Relaxed structures from a DFT study of interstitial C in HfZrO4 (P21)

They can include metastable forms and reference structures, such as a clean host or a free molecule. Learned potentials proposed many of the starting structures, and made any amorphous part.

A periodic cell (CHf32O128Zr32), relaxed in r2SCAN:
193
Lattice="10.1016 -10.1551 -0.0009 -10.1016 -10.1551 0.0009 -10.097 0 -10.5312" pbc="T T T"
Hf -19.035 -10.162 -10.35
Hf -3.879 -10.159 -10.358
Hf -8.914 -10.135 -10.364
Hf -13.978 -5.064 -10.351
Hf -8.937 -5.068 -10.361
Hf -14.089 -15.224 -10.332
Hf -8.924 -15.221 -10.347
Hf -13.953 -10.129 -10.349
O -2.847 -6.853 -9.874
O -7.883 -17.017 -9.814
O -12.947 -11.951 -9.813
O -7.899 -11.951 -9.831
O -2.86 -11.972 -9.815
O -12.955 -6.859 -9.826
O -7.904 -6.88 -9.838
O -7.931 -1.801 -9.809
O -10.341 -13.964 -9.349
O -5.253 -13.955 -9.326
O -15.338 -8.876 -9.332
O -10.29 -8.874 -9.334
O -5.245 -8.874 -9.334
O -0.183 -8.898 -9.308
O -10.309 -3.801 -9.327
O -5.298 -3.795 -9.294
O -10.284 -11.423 -9.155
O -10.276 -16.501 -9.126
O -5.232 -16.494 -9.125
O -15.329 -11.417 -9.111
O -5.238 -11.416 -9.128
O -0.196 -11.427 -9.106
O -10.291 -6.33 -9.127
O -5.244 -6.338 -9.137
O -12.981 -14.518 -8.699
O -7.933 -19.601 -8.604
O -7.961 -14.514 -8.6
O -2.903 -14.533 -8.569
O -7.939 -9.454 -8.612
O -12.993 -9.446 -8.599
O -2.891 -9.444 -8.599
O -7.965 -4.377 -8.593
Zr -8.917 -17.766 -8.058
Zr -13.969 -12.678 -8.062
Zr -8.914 -12.682 -8.064
Zr -3.874 -12.683 -8.054
Zr -13.971 -7.606 -8.066
Zr -8.916 -7.601 -8.077
Zr -3.861 -7.609 -8.078
Zr -8.939 -2.536 -8.041
Zr -11.287 -15.224 -7.745
Zr -6.244 -15.222 -7.736
Zr -16.334 -10.151 -7.725
Zr -11.284 -10.158 -7.744
Zr -1.189 -10.161 -7.709
Zr -6.232 -10.149 -7.73
Zr -11.289 -5.074 -7.719
Zr -6.25 -5.06 -7.72
O -7.214 -17.063 -7.184
O -12.249 -12.006 -7.202
O -7.205 -11.995 -7.18
O -12.248 -6.917 -7.207
O -7.206 -6.906 -7.192
O -2.158 -6.911 -7.206
O -7.215 -1.834 -7.182
O -2.167 -12.011 -7.148
O -9.917 -13.967 -6.68
O -4.877 -13.971 -6.666
O -14.973 -8.883 -6.667
O -9.914 -8.898 -6.685
O -4.864 -8.883 -6.676
O 0.181 -8.892 -6.661
O -9.948 -3.814 -6.664
O -4.861 -3.806 -6.667
O -9.914 -16.495 -6.469
O -4.869 -16.506 -6.492
O -14.951 -11.417 -6.46
O -9.907 -11.433 -6.483
O -4.848 -11.426 -6.465
O -9.89 -6.355 -6.504
O -4.846 -6.339 -6.478
O 0.179 -11.432 -6.432
O -12.281 -9.473 -5.979
O -7.25 -9.421 -5.966
O -2.209 -9.405 -5.959
O 2.843 -9.433 -5.955
O -7.241 -4.326 -5.965
O -2.208 -4.338 -5.995
O -7.234 -14.509 -5.949
O -2.215 -14.526 -5.831
Hf -11.265 -7.668 -5.473
Hf -6.24 -17.784 -5.428
Hf -11.278 -12.698 -5.436
Hf -6.209 -12.703 -5.419
Hf -1.194 -12.702 -5.374
Hf -6.208 -7.615 -5.448
Hf -1.17 -7.61 -5.437
Hf -6.218 -2.52 -5.432
Hf -3.926 -15.309 -5.119
Hf -8.926 -15.235 -5.098
Hf -8.93 -10.187 -5.113
Hf 1.17 -10.165 -5.078
Hf -13.976 -10.14 -5.082
Hf -3.892 -10.132 -5.098
Hf -8.899 -5.102 -5.133
Hf -3.88 -5.067 -5.098
O -2.926 -17.223 -4.69
O -7.924 -11.988 -4.583
O 2.198 -11.964 -4.555
O -7.864 -6.892 -4.568
O -2.844 -6.866 -4.574
O 2.165 -6.898 -4.586
O -2.858 -1.814 -4.579
O -2.862 -11.915 -4.511
O -0.137 -14.006 -4.1
O -10.292 -8.926 -4.076
O -0.199 -8.88 -4.066
O 4.856 -8.875 -4.053
O -5.245 -8.847 -4.061
O -5.254 -3.795 -4.066
O -0.193 -3.814 -4.077
O -0.124 -16.592 -3.975
O -5.102 -13.925 -4.035
O -5.326 -16.508 -3.92
O -10.292 -11.435 -3.859
O -5.34 -11.355 -3.915
O 4.865 -11.415 -3.866
O -5.221 -6.324 -3.868
O -0.185 -6.339 -3.861
O -0.199 -11.445 -3.827
O -7.916 -14.516 -3.353
O -7.953 -9.473 -3.357
O -2.895 -4.365 -3.352
O -2.91 -19.65 -3.325
O 2.149 -14.568 -3.33
O -2.913 -9.433 -3.335
O 2.159 -9.447 -3.335
O -3.072 -15.374 -3.098
Zr -3.817 -17.709 -2.827
Zr -8.924 -12.685 -2.798
Zr 1.182 -12.711 -2.791
Zr -8.88 -7.671 -2.809
Zr -3.867 -7.585 -2.795
Zr 1.194 -7.594 -2.799
Zr -3.865 -2.522 -2.803
Zr -3.934 -12.441 -2.7
Zr -0.987 -15.421 -2.529
Zr -6.208 -15.192 -2.475
C -2.649 -14.166 -2.466
Zr -11.293 -10.14 -2.456
Zr -1.183 -10.096 -2.45
Zr 3.89 -10.125 -2.473
Zr -6.228 -5.069 -2.465
Zr -1.186 -5.059 -2.469
Zr -6.257 -10.097 -2.448
O -1.986 -17.344 -1.967
O -7.229 -11.959 -1.915
O 2.892 -11.989 -1.927
O -7.183 -6.94 -1.937
O -2.152 -6.894 -1.927
O 2.896 -6.892 -1.929
O -2.158 -1.847 -1.925
O -2.225 -11.762 -1.782
O 0.172 -13.952 -1.358
O -4.954 -13.882 -1.359
O -9.882 -8.917 -1.385
O -4.867 -8.853 -1.398
O 0.194 -8.862 -1.393
O 5.263 -8.854 -1.407
O -4.87 -3.792 -1.403
O 0.173 -3.803 -1.407
O -4.862 -16.476 -1.214
O 0.265 -16.531 -1.174
O -9.91 -11.433 -1.188
O 0.205 -11.404 -1.203
O 5.242 -11.408 -1.202
O -4.929 -11.341 -1.153
O -4.854 -6.322 -1.192
O 0.198 -6.329 -1.204
O -2.415 -14.466 -0.98
O 2.851 -14.494 -0.696
O -7.263 -9.396 -0.688
O 2.863 -9.409 -0.703
O -2.205 -9.334 -0.68
O -2.206 -4.339 -0.689
O 2.823 -4.326 -0.698
O 7.941 -9.504 -0.641
Hf -1.167 -17.821 -0.151
Hf 3.877 -12.687 -0.177
Hf -1.144 -12.631 -0.187
Hf -6.222 -7.6 -0.16
Hf -1.171 -7.582 -0.16
Hf 3.874 -7.614 -0.19
Hf -1.183 -2.533 -0.167
Hf -6.268 -12.673 -0.15

A periodic cell (CHf16O64Zr16), relaxed in r2SCAN:
97
Lattice="-0.0046 0 10.5321 10.0993 0 5.2652 -0.0023 10.1551 5.266" pbc="T T T"
O 2.131 0.661 1.942
Zr 1.178 2.527 2.47
Zr 3.879 0.04 2.758
O 2.895 3.243 3.307
O 5.237 1.316 3.837
O 0.175 1.27 3.859
O 0.191 6.35 3.866
O 0.183 3.823 4.064
O 7.928 0.713 4.532
O 2.872 0.753 4.548
O 2.862 5.813 4.578
Hf 3.875 2.549 5.059
Hf 1.189 0.026 5.438
Hf 6.263 0.061 5.435
Hf 1.168 5.088 5.424
O 7.227 3.244 5.922
O 2.199 3.305 5.933
O 2.196 8.334 5.976
O 4.858 1.301 6.444
O 4.865 6.352 6.433
O 9.89 1.252 6.453
O 4.886 3.807 6.6
O 7.238 0.732 7.175
O 2.139 0.761 7.183
O 7.152 5.739 7.198
O 2.166 5.774 7.251
Zr 1.173 2.548 7.709
Zr 6.241 2.544 7.725
Zr 1.187 7.635 7.747
Zr 6.237 7.62 7.721
Zr 3.935 5.025 7.935
Zr 3.833 0.034 8.051
Zr 8.932 0.008 8.056
Zr 8.891 5.104 8.091
O 2.977 3.078 8.476
O 7.942 3.239 8.603
O 7.976 8.294 8.564
O 2.908 8.359 8.634
O 0.186 1.249 9.107
O 5.23 1.273 9.114
O 0.114 6.318 9.08
O 5.11 6.385 9.122
O 0.131 3.762 9.278
O 5.281 3.822 9.264
O 0.227 8.877 9.332
O 5.355 8.975 9.261
O 2.865 0.691 9.843
O 7.895 0.737 9.818
O 2.862 5.096 9.838
O 7.854 5.849 9.82
Hf 3.834 2.555 10.31
C 2.554 6.283 10.275
Hf 8.938 7.63 10.347
Hf 8.905 2.551 10.351
Hf 3.996 7.878 10.408
Hf 6.216 0.01 10.683
Hf 0.967 4.954 10.724
Hf 6.16 5.121 10.67
O 2.082 3.107 11.199
O 7.225 3.314 11.207
O 7.263 8.377 11.212
O 2.32 8.572 11.354
O 4.835 1.298 11.699
O 9.891 1.279 11.718
O 4.842 6.437 11.721
O 9.907 6.353 11.714
O 9.9 3.815 11.901
O 4.807 3.856 11.87
O 9.92 8.881 11.928
O 4.959 8.979 11.968
O 7.198 0.72 12.436
O 7.169 5.791 12.436
O 2.126 5.712 12.475
Zr 6.204 2.574 12.949
Zr 1.199 7.609 12.961
Zr 6.25 7.648 13.009
Zr 3.865 5.11 13.329
Zr 8.877 5.072 13.274
O 7.903 3.232 13.849
O 2.901 8.303 13.877
O 7.959 8.329 13.868
O 5.239 6.368 14.386
O 5.231 3.84 14.549
O 0.208 8.882 14.574
O 5.246 8.898 14.593
O 7.896 5.808 15.085
Hf 8.891 2.49 15.6
Hf 3.875 7.637 15.619
Hf 8.935 7.615 15.613
Hf 6.233 5.079 15.926
Hf 1.165 10.15 15.96
O 7.25 8.35 16.487
O 9.813 6.351 17.039
O 9.828 3.778 17.228
O 4.861 8.891 17.185
O 9.943 8.879 17.166
Zr 8.92 10.147 18.554

A periodic cell (CHf32O128Zr32, charge -2), relaxed in r2SCAN:
193
Lattice="10.1016 -10.1551 -0.0009 -10.1016 -10.1551 0.0009 -10.097 0 -10.5312" pbc="T T T"
Hf -8.934 -15.165 -10.351
Hf -13.94 -10.168 -10.398
Hf -3.872 -10.151 -10.361
Hf -8.926 -10.127 -10.367
Hf -14.011 -5.116 -10.35
Hf -13.97 -15.225 -10.347
Hf -19.042 -10.175 -10.318
Hf -8.916 -5.057 -10.347
O -2.884 -11.962 -9.857
O -7.908 -1.838 -9.884
O -7.825 -16.77 -9.793
O -12.946 -11.972 -9.83
O -7.896 -11.905 -9.838
O -7.888 -6.86 -9.822
O -2.849 -6.873 -9.826
O -12.907 -6.847 -9.806
O -5.249 -13.954 -9.354
O -15.142 -8.847 -9.415
O -10.315 -13.92 -9.32
O -10.284 -8.854 -9.329
O -5.243 -8.874 -9.339
O -0.252 -8.867 -9.317
O -10.283 -3.795 -9.334
O -5.241 -3.798 -9.333
O -15.33 -11.421 -9.159
O -0.279 -11.449 -9.191
O -10.279 -16.469 -9.122
O -10.285 -11.388 -9.143
O -5.243 -11.415 -9.132
O -10.261 -6.325 -9.113
O -5.229 -6.336 -9.11
O -5.184 -16.491 -9.034
C -7.602 -19.204 -8.947
O -13.002 -14.53 -8.594
O -2.878 -14.498 -8.606
O -7.937 -14.402 -8.608
O -12.94 -9.474 -8.611
O -2.9 -9.457 -8.602
O -7.941 -9.424 -8.616
O -7.945 -4.355 -8.596
O 1.684 -10.048 -8.22
Zr -8.903 -17.768 -8.084
Zr -13.969 -12.678 -8.055
Zr -3.861 -12.681 -8.077
Zr -8.922 -12.638 -8.059
Zr -13.957 -7.625 -8.056
Zr -8.911 -7.589 -8.059
Zr -3.864 -7.603 -8.053
Zr -8.912 -2.469 -8.09
Zr -16.376 -10.194 -7.75
Zr -11.281 -15.208 -7.711
Zr -6.262 -15.223 -7.748
Zr -11.273 -10.135 -7.73
Zr -6.231 -10.13 -7.74
Zr -1.155 -10.113 -7.729
Zr -11.278 -5.046 -7.738
Zr -6.238 -5.049 -7.724
O -12.245 -11.986 -7.193
O -2.157 -11.973 -7.192
O -7.215 -11.938 -7.18
O -12.242 -6.888 -7.181
O -7.207 -6.896 -7.187
O -2.181 -6.89 -7.171
O -7.134 -1.968 -7.191
O -7.295 -16.914 -7.08
O -4.878 -13.959 -6.683
O -9.924 -13.924 -6.672
O -14.995 -8.885 -6.675
O -9.919 -8.859 -6.664
O -4.875 -8.875 -6.677
O -9.906 -3.772 -6.68
O -4.857 -3.818 -6.666
O 0.123 -8.801 -6.594
O -14.903 -11.448 -6.452
O -9.908 -11.402 -6.466
O -4.845 -11.409 -6.482
O 0.189 -11.393 -6.465
O -9.897 -6.322 -6.454
O -4.859 -16.503 -6.431
O -4.862 -6.342 -6.446
O 0.111 -6.266 -6.387
O -2.198 -14.48 -5.964
O -12.315 -9.389 -5.968
O -7.261 -9.387 -5.995
O -2.216 -9.399 -5.97
O 2.827 -9.374 -5.955
O -2.215 -4.316 -5.951
O -7.268 -14.426 -5.948
O -7.228 -4.375 -5.934
Hf -6.24 -17.757 -5.444
Hf -11.278 -12.68 -5.433
Hf -6.222 -12.677 -5.45
Hf -1.166 -12.682 -5.448
Hf -11.277 -7.593 -5.436
Hf -6.231 -7.604 -5.434
Hf -1.187 -7.58 -5.404
Hf -6.207 -2.551 -5.427
Hf -8.92 -15.218 -5.093
Hf -3.883 -15.228 -5.102
Hf -13.988 -10.141 -5.103
Hf -8.935 -10.129 -5.108
Hf -3.866 -10.147 -5.108
Hf 1.16 -10.117 -5.095
Hf -8.92 -5.064 -5.087
Hf -3.879 -5.08 -5.08
O -2.844 -17.016 -4.557
O -7.888 -11.914 -4.563
O -2.831 -11.945 -4.566
O 2.207 -11.939 -4.585
O -7.903 -6.861 -4.559
O -2.845 -1.781 -4.557
O -2.878 -6.863 -4.536
O 2.198 -6.859 -4.524
O -5.245 -13.96 -4.074
O -0.193 -13.947 -4.074
O -10.319 -8.873 -4.07
O -5.245 -8.885 -4.094
O 4.848 -8.871 -4.066
O -5.237 -3.809 -4.056
O -0.191 -3.792 -4.07
O -0.212 -8.865 -4.035
O -0.182 -16.488 -3.854
O -10.287 -11.406 -3.881
O -5.21 -11.443 -3.902
O -0.175 -11.408 -3.866
O 4.865 -11.412 -3.865
O -5.228 -16.492 -3.843
O -5.257 -6.351 -3.834
O -0.186 -6.335 -3.819
O -7.942 -9.407 -3.426
O -2.903 -19.591 -3.345
O -7.948 -14.526 -3.322
O -2.89 -14.518 -3.343
O 2.157 -14.518 -3.335
O -2.902 -9.453 -3.336
O 2.147 -9.434 -3.34
O -2.888 -4.354 -3.338
Zr -3.867 -17.755 -2.793
Zr -8.925 -12.676 -2.805
Zr -3.86 -12.685 -2.809
Zr 1.198 -12.671 -2.809
Zr -8.922 -7.61 -2.797
Zr 1.183 -7.586 -2.777
Zr -3.879 -2.528 -2.799
Zr -3.909 -7.61 -2.749
Zr -6.237 -15.216 -2.464
Zr -1.183 -15.212 -2.466
Zr -6.237 -10.169 -2.544
Zr -11.289 -10.136 -2.471
Zr -1.178 -10.128 -2.476
Zr 3.864 -10.126 -2.472
Zr -6.248 -5.106 -2.409
Zr -1.196 -5.062 -2.449
O -7.174 -12.053 -1.971
O -2.164 -17.046 -1.919
O -2.163 -11.966 -1.922
O 2.887 -11.943 -1.933
O -7.249 -6.925 -1.873
O -2.171 -6.902 -1.911
O 2.897 -6.898 -1.909
O -2.168 -1.822 -1.927
O -4.859 -13.965 -1.407
O 0.156 -13.924 -1.421
O -9.953 -8.858 -1.404
O -4.919 -8.922 -1.444
O 0.186 -8.87 -1.395
O 5.227 -8.872 -1.407
O -4.884 -3.809 -1.407
O 0.176 -3.8 -1.4
O -4.851 -16.494 -1.184
O 0.188 -16.467 -1.187
O -9.904 -11.416 -1.25
O -4.84 -11.434 -1.232
O 0.197 -11.399 -1.206
O 5.24 -11.41 -1.21
O -4.891 -6.375 -1.156
O 0.195 -6.33 -1.176
O -7.338 -9.498 -0.939
O -2.205 -14.481 -0.696
O 2.806 -14.401 -0.731
O -2.191 -9.386 -0.713
O 2.847 -9.387 -0.705
O 7.882 -9.4 -0.71
O 2.866 -4.351 -0.687
O -2.22 -4.344 -0.691
Hf -1.171 -17.748 -0.168
Hf -6.204 -12.693 -0.195
Hf -1.172 -12.674 -0.177
Hf 3.872 -12.674 -0.172
Hf -1.17 -7.593 -0.159
Hf 3.882 -7.599 -0.163
Hf -1.187 -2.533 -0.179
Hf -6.433 -7.853 -0.061

A periodic cell (CHf16O64Zr16, charge -2), relaxed in r2SCAN:
97
Lattice="-0.0046 0 10.5321 10.0993 0 5.2652 -0.0023 10.1551 5.266" pbc="T T T"
O 2.021 0.411 2.112
Zr 1.175 2.462 2.361
O 2.894 3.166 3.288
O 0.173 1.321 3.908
O 5.227 1.283 3.887
O 0.186 6.396 3.886
O 0.149 3.877 4.109
O 2.869 0.717 4.627
O 7.864 0.739 4.576
O 2.86 5.755 4.581
Hf 3.85 2.549 5.1
Hf 6.23 0.023 5.447
Hf 1.146 0.056 5.455
Hf 1.169 5.08 5.466
O 2.169 8.272 5.926
O 2.17 3.258 5.968
O 7.28 3.272 5.986
O 4.825 1.287 6.471
O 4.859 6.351 6.454
O 9.667 1.229 6.599
O 4.877 3.823 6.654
O 2.142 5.78 7.219
O 7.186 5.782 7.212
O 2.126 0.686 7.272
O 7.105 0.653 7.251
Zr 6.23 2.565 7.738
Zr 6.218 7.617 7.734
Zr 1.194 7.694 7.702
Zr 1.183 2.557 7.851
Zr 8.882 0.028 8.1
Zr 3.873 5.085 8.072
Zr 8.916 5.107 8.106
Zr 3.87 10.146 8.104
O 2.984 3.22 8.514
O 7.939 3.247 8.624
O 2.93 8.279 8.606
O 7.945 8.303 8.607
O 0.032 1.261 9.066
O 5.217 1.267 9.137
O 5.223 6.359 9.136
O 0.156 6.452 9.138
O 5.258 3.822 9.313
O 0.193 3.958 9.313
O 0.181 8.949 9.34
O 5.25 8.899 9.326
O 2.819 5.872 9.821
O 3.039 0.351 9.862
O 7.876 0.741 9.866
O 7.891 5.824 9.863
Hf 3.747 2.363 10.315
Hf 8.947 2.573 10.383
Hf 3.859 7.62 10.366
Hf 8.955 7.663 10.376
Hf 6.167 0.022 10.706
Hf 1.221 0.121 10.746
Hf 6.196 5.045 10.7
Hf 1.093 5.281 10.698
C 1.648 2.353 10.756
O 2.245 3.604 11.192
O 2.169 8.377 11.221
O 7.246 8.352 11.228
O 7.254 3.277 11.254
O 4.833 6.336 11.722
O 4.777 1.262 11.777
O 9.889 1.309 11.751
O 9.891 6.371 11.75
O 4.862 8.86 11.908
O 9.905 8.908 11.915
O 4.895 3.817 11.975
O 9.918 3.828 11.98
O 7.143 0.723 12.46
O 7.182 5.776 12.472
O 2.125 5.855 12.461
Zr 6.229 2.577 13.037
Zr 6.228 7.603 12.989
Zr 1.158 7.692 13.031
Zr 8.847 0.014 13.316
Zr 3.831 5.073 13.304
Zr 8.911 5.125 13.335
Zr 3.889 10.109 13.285
O 2.953 8.208 13.807
O 7.936 3.288 13.91
O 7.94 8.301 13.866
O 5.216 6.325 14.377
O 5.218 3.814 14.613
O 0.213 8.947 14.598
O 5.292 8.86 14.573
O 7.897 5.855 15.125
Hf 3.866 7.614 15.606
Hf 8.897 7.684 15.628
Hf 9.068 2.566 15.662
Hf 6.239 5.053 15.97
O 7.232 8.395 16.517
O 9.842 6.449 17.045
O 9.903 3.898 17.203
O 4.843 8.88 17.192
O 9.895 8.944 17.189

A periodic cell (CHf16O64Zr16, charge -1, atomic moments summing to 0.7 μB), relaxed in r2SCAN:
97
Lattice="-0.0046 0 10.5321 10.0993 0 5.2652 -0.0023 10.1551 5.266" pbc="T T T"
O 2.055 0.498 2.072
Zr 1.123 2.532 2.496
Zr 3.87 0.013 2.833
O 2.924 3.102 3.328
O 0.185 1.313 3.922
O 5.261 1.267 3.907
O 0.186 6.407 3.874
O 0.206 3.863 4.064
O 2.846 5.755 4.51
O 2.885 0.724 4.63
O 7.905 0.788 4.581
Hf 3.893 2.543 5.127
Hf 1.177 5.121 5.441
Hf 6.239 0.01 5.455
Hf 1.173 0.055 5.46
O 2.172 8.299 5.928
O 2.197 3.288 5.965
O 7.255 3.295 5.965
O 4.867 1.282 6.492
O 9.842 1.289 6.534
O 4.838 6.355 6.453
O 4.865 3.823 6.682
O 2.147 0.732 7.236
O 7.202 0.715 7.206
O 2.156 5.791 7.184
O 7.174 5.776 7.21
Zr 6.257 2.577 7.727
Zr 1.208 7.679 7.733
Zr 1.194 2.601 7.761
Zr 6.22 7.63 7.751
Zr 3.88 0.004 8.065
Zr 8.911 0.029 8.083
Zr 3.856 5.093 8.095
Zr 8.902 5.133 8.082
O 2.939 3.209 8.615
O 7.977 3.247 8.608
O 2.924 8.332 8.602
O 7.947 8.35 8.614
O 5.305 1.267 9.138
O 0.127 6.444 9.12
O 5.214 6.356 9.128
O 0.215 1.333 9.187
O 5.293 3.831 9.324
O 0.188 8.943 9.342
O 0.25 3.9 9.36
O 5.247 8.896 9.35
O 7.908 5.838 9.839
O 2.765 5.962 9.76
O 2.971 0.568 9.853
O 7.924 0.732 9.873
Hf 3.968 2.471 10.351
Hf 8.948 2.571 10.386
Hf 3.852 7.634 10.375
Hf 8.933 7.657 10.382
Hf 6.24 5.072 10.722
Hf 1.098 5.305 10.738
Hf 1.216 0.048 10.751
O 2.058 2.464 11.133
O 2.174 8.434 11.224
O 7.249 8.368 11.235
O 7.306 3.28 11.251
C 2.485 3.758 11.359
O 4.842 6.32 11.689
O 9.907 6.387 11.74
O 4.86 1.262 11.782
O 9.905 1.337 11.789
O 9.934 3.86 11.947
O 4.869 8.875 11.947
O 9.912 8.912 11.939
O 5.06 3.797 12.01
O 2.158 6.054 12.426
O 7.212 0.696 12.473
O 7.232 5.814 12.452
Zr 6.203 7.599 13.014
Zr 1.153 7.742 13.029
Zr 6.285 2.537 13.071
Zr 3.732 4.965 13.188
Zr 8.929 5.134 13.332
Zr 8.925 0.065 13.373
O 7.997 3.279 13.896
O 2.898 8.336 13.864
O 7.914 8.352 13.874
O 5.196 6.325 14.352
O 5.233 3.798 14.624
O 5.257 8.871 14.605
O 0.185 8.965 14.632
O 7.878 5.853 15.107
Hf 3.866 7.59 15.586
Hf 8.887 7.691 15.616
Hf 8.973 2.603 15.659
Hf 6.187 5.094 15.947
Hf 6.22 10.146 15.987
O 7.219 8.355 16.51
O 9.811 6.457 17.053
O 9.904 3.868 17.18
O 4.854 8.887 17.214
O 9.887 8.972 17.202

A periodic cell (CHf16O64Zr16, charge +1, atomic moments summing to 0.7 μB), relaxed in r2SCAN:
97
Lattice="-0.0046 0 10.5321 10.0993 0 5.2652 -0.0023 10.1551 5.266" pbc="T T T"
O 2.146 0.689 1.897
Zr 1.164 2.536 2.453
O 2.87 3.256 3.319
O 0.147 1.273 3.844
O 0.184 6.33 3.844
O 5.192 1.277 3.864
O 0.17 3.797 4.018
O 2.824 0.734 4.54
O 7.856 0.701 4.546
O 2.82 5.816 4.621
Hf 3.837 2.537 5.086
Hf 1.167 0.015 5.442
Hf 1.123 4.995 5.366
O 2.092 3.199 5.882
O 7.208 3.301 5.96
O 2.201 8.341 5.994
O 9.898 1.247 6.451
O 4.824 1.277 6.455
O 4.864 6.399 6.502
O 4.845 3.827 6.692
O 7.204 0.738 7.156
O 2.137 0.755 7.171
O 7.173 5.79 7.204
O 2.281 5.63 7.311
Zr 0.977 2.539 7.652
Zr 6.212 2.531 7.713
Zr 6.271 7.697 7.714
Zr 1.156 7.703 7.762
Zr 3.827 0.016 8.042
Zr 8.897 0.007 8.047
C 1.735 4.587 8.045
Zr 8.915 5.085 8.03
Zr 4.19 5.208 8.135
Zr 3.843 10.153 8.064
O 2.708 3.632 8.468
O 7.898 3.254 8.581
O 2.909 8.293 8.612
O 7.976 8.272 8.625
O 0.128 1.244 9.114
O 5.177 1.299 9.114
O 0.2 6.383 9.141
O 5.409 6.416 9.229
O 5.199 3.826 9.343
O 0.21 8.904 9.314
O 5.238 8.908 9.318
O 7.857 0.719 9.793
O 2.803 0.835 9.787
O 7.972 5.744 9.884
O 2.961 5.858 9.87
Hf 8.848 2.532 10.306
Hf 3.902 2.528 10.433
Hf 3.891 7.635 10.407
Hf 8.943 7.574 10.383
Hf 1.2 5.057 10.643
Hf 1.157 0.006 10.671
Hf 6.202 0.008 10.691
Hf 6.193 10.141 10.7
Hf 6.277 5.074 10.772
O 7.134 3.187 11.189
O 2.192 3.268 11.167
O 7.254 8.339 11.234
O 2.216 8.395 11.25
O 9.833 1.246 11.707
O 4.813 1.279 11.727
O 9.688 3.763 11.805
O 10.036 6.323 11.761
O 4.881 6.357 11.78
O 4.877 8.893 11.949
O 9.902 8.879 11.931
O 4.84 3.817 11.963
O 2.158 5.788 12.438
O 7.154 0.653 12.468
O 7.252 5.77 12.475
Zr 6.211 2.535 13.023
Zr 1.169 7.606 12.991
Zr 6.242 7.62 13.014
Zr 3.851 5.094 13.342
Zr 8.971 5.046 13.36
O 7.887 3.222 13.863
O 2.867 8.346 13.895
O 7.958 8.322 13.873
O 5.214 6.359 14.424
O 5.207 3.821 14.619
O 0.19 8.865 14.607
O 5.237 8.904 14.587
O 10.092 3.759 14.726
O 7.892 5.834 15.095
Hf 3.865 7.638 15.621
Hf 8.933 7.614 15.627
Hf 8.84 2.482 15.673
Hf 6.223 5.093 15.948
O 7.254 8.371 16.492
O 9.908 6.333 16.973
O 9.917 3.792 17.23
O 4.852 8.91 17.179
O 9.914 8.873 17.192
Zr 8.883 10.128 18.596

A periodic cell (CHf16O64Zr16, charge +3, atomic moments summing to 0.7 μB), relaxed in r2SCAN:
97
Lattice="-0.0046 0 10.5321 10.0993 0 5.2652 -0.0023 10.1551 5.266" pbc="T T T"
O 2.208 0.84 1.864
Zr 1.153 2.547 2.549
O 2.901 3.246 3.329
O 5.223 1.259 3.832
O 0.205 1.286 3.854
O 0.219 6.35 3.855
O 0.205 3.826 4.085
O 2.854 0.715 4.546
O 7.896 0.73 4.538
O 2.876 5.826 4.543
Hf 3.879 2.504 5.087
Hf 6.223 0.014 5.417
Hf 1.196 5.084 5.446
O 2.241 3.298 5.974
O 7.251 3.257 5.95
O 2.231 8.412 5.987
O 4.861 1.272 6.459
O 9.933 1.306 6.464
O 4.852 6.332 6.466
O 4.896 3.8 6.652
O 2.161 0.686 7.168
O 7.223 0.708 7.159
O 7.162 5.739 7.236
O 2.172 5.791 7.264
Zr 1.206 2.523 7.713
Zr 6.283 2.538 7.71
Zr 1.184 7.661 7.698
Zr 6.214 7.597 7.765
Zr 8.921 0.022 8.047
Zr 3.909 5.006 7.975
Zr 3.861 10.15 8.033
Zr 3.857 0.009 8.057
Zr 8.886 5.097 8.123
O 2.913 3.229 8.619
O 7.982 3.228 8.602
O 7.953 8.313 8.593
O 2.88 8.289 8.657
O 0.188 1.264 9.121
O 5.258 1.269 9.113
O 0.144 6.389 9.083
O 5.092 6.337 9.165
O 0.134 3.77 9.288
O 5.289 3.806 9.306
O 0.193 8.906 9.304
O 5.264 8.893 9.321
O 7.921 0.727 9.825
O 2.844 0.791 9.807
O 7.877 5.846 9.84
O 2.79 5.658 10.207
Hf 4.01 2.473 10.294
Hf 8.933 2.537 10.379
Hf 8.921 7.641 10.357
Hf 3.923 7.713 10.408
Hf 0.689 5.14 10.591
Hf 1.176 0.031 10.689
Hf 6.214 5.083 10.713
Hf 1.177 10.142 10.686
O 7.293 3.327 11.229
O 2.356 3.663 11.192
O 7.239 8.362 11.228
O 2.175 8.302 11.254
C 2.821 4.953 11.378
O 4.883 1.229 11.698
O 9.929 1.278 11.715
O 9.918 6.36 11.708
O 4.833 6.373 11.781
O 4.934 3.764 11.925
O 9.952 3.813 11.928
O 4.849 8.911 11.905
O 9.914 8.918 11.9
O 7.232 0.701 12.419
O 2.115 5.587 12.386
O 7.178 5.808 12.462
Zr 6.259 2.497 12.981
Zr 1.13 7.707 13.037
Zr 6.222 7.66 12.991
Zr 8.865 5.062 13.24
Zr 8.92 0.012 13.307
Zr 4.022 5.046 13.453
O 7.925 3.236 13.85
O 2.882 8.311 13.875
O 7.922 8.342 13.878
O 5.331 6.363 14.455
O 5.262 3.803 14.612
O 0.208 8.9 14.575
O 5.224 8.896 14.581
O 8.013 5.749 15.148
Hf 8.874 2.482 15.6
Hf 3.894 7.628 15.643
Hf 8.88 7.687 15.607
Hf 6.272 5.088 15.985
Hf 6.249 10.118 15.953
O 7.216 8.319 16.504
O 9.798 6.427 17.066
O 9.905 3.827 17.177
O 4.868 8.863 17.21
O 9.906 8.918 17.176
